Relaxed crystal structures

Cu2MnCl4 (Cmmm), relaxed in r2SCAN:
{"group": "Cmmm", "cell": {"a": 7.101, "b": 10.377, "c": 3.857}, "sites": [["Cu", "4i", 0, 0.1515, 0], ["Mn", "2c", 0.5, 0, 0.5], ["Cl", "4g", 0.2545, 0, 0], ["Cl", "4j", 0, 0.2636, 0.5]]}

KMnCl3 (Pnma), relaxed in r2SCAN:
{"group": "Pnma", "cell": {"a": 7.071, "b": 9.943, "c": 6.955}, "sites": [["Mn", "4b", 0, 0, 0.5], ["K", "4c", 0.0481, 0.25, 0.9874], ["Cl", "4c", 0.4937, 0.25, 0.0618], ["Cl", "8d", 0.2903, 0.0314, 0.7089]]}

NiMnCl6 (R-3), relaxed in r2SCAN:
{"group": "R-3", "cell": {"a": 5.931, "c": 15.973}, "sites": [["Mn", "3a", 0, 0, 0], ["Ni", "3b", 0, 0, 0.5], ["Cl", "18f", 0.3114, 0.3241, 0.082]]}

KMn2Cl6 (Pc), relaxed in r2SCAN:
{"group": "Pn", "cell": {"a": 6.764, "b": 6.815, "c": 9.677, "beta": 89.48}, "sites": [["Mn", "2a", 0.5, 0.7491, 0], ["Mn", "2a", -0.0008, 0.2507, 0.0014], ["K", "2a", 0.9906, 0.7862, 0.2501], ["Cl", "2a", 0.7103, 0.0441, 0.0335], ["Cl", "2a", 0.2828, 0.4624, 0.9747], ["Cl", "2a", 0.2051, 0.9626, 0.9684], ["Cl", "2a", 0.7891, 0.5328, 0.0266], ["Cl", "2a", 0.0663, 0.2475, 0.2561], ["Cl", "2a", 0.948, 0.2587, 0.7452]]}

MnCl3 (Fddd), relaxed in r2SCAN:
{"group": "Fddd", "origin": 2, "cell": {"a": 6.976, "b": 10.967, "c": 20.22}, "sites": [["Mn", "16g", 0.125, 0.125, 0.7106], ["Cl", "16e", 0.8478, 0.125, 0.125], ["Cl", "32h", 0.638, 0.3665, 0.0357]]}

CsMnCl4 (R-3), relaxed in r2SCAN:
{"group": "R-3", "cell": {"a": 14.519, "c": 8.889}, "sites": [["Mn", "9e", 0.5, 0, 0], ["Cs", "9d", 0.5, 0, 0.5], ["Cl", "18f", 0.8108, 0.9047, 0.185], ["Cl", "18f", 0.7414, 0.7577, 0.4809]]}

KMnCl4 (R-3), relaxed in r2SCAN:
{"group": "R-3", "cell": {"a": 14.045, "c": 8.467}, "sites": [["Mn", "9e", 0.5, 0, 0], ["K", "9d", 0.5, 0, 0.5], ["Cl", "18f", 0.8145, 0.9047, 0.1738], ["Cl", "18f", 0.7434, 0.7547, 0.49]]}

TlMnCl4 (R-3), relaxed in r2SCAN:
{"group": "R-3", "cell": {"a": 14.017, "c": 8.577}, "sites": [["Mn", "9e", 0.5, 0, 0], ["Tl", "9d", 0.5, 0, 0.5], ["Cl", "18f", 0.814, 0.9127, 0.1746], ["Cl", "18f", 0.7481, 0.7531, 0.4749]]}

TlMnCl4 (P-1), relaxed in r2SCAN:
{"group": "P-1", "cell": {"a": 8.524, "b": 8.579, "c": 8.637, "alpha": 109.78, "beta": 109.96, "gamma": 108.85}, "sites": [["Mn", "1g", 0, 0.5, 0.5], ["Mn", "1f", 0.5, 0, 0.5], ["Mn", "1e", 0.5, 0.5, 0], ["Tl", "1d", 0.5, 0, 0], ["Tl", "1c", 0, 0.5, 0], ["Tl", "1b", 0, 0, 0.5], ["Cl", "2i", 0.9673, 0.2709, 0.2458], ["Cl", "2i", 0.2895, 0.03, 0.2881], ["Cl", "2i", 0.2544, 0.2702, 0.9756], ["Cl", "2i", 0.2527, 0.4866, 0.6961], ["Cl", "2i", 0.7545, 0.228, 0.5183], ["Cl", "2i", 0.4726, 0.7318, 0.2041]]}

Tl2MnCl6 (Fm-3m), relaxed in r2SCAN:
{"group": "Fm-3m", "cell": {"a": 9.755}, "sites": [["Mn", "4a", 0, 0, 0], ["Tl", "8c", 0.25, 0.25, 0.25], ["Cl", "24e", 0.2334, 0, 0]]}
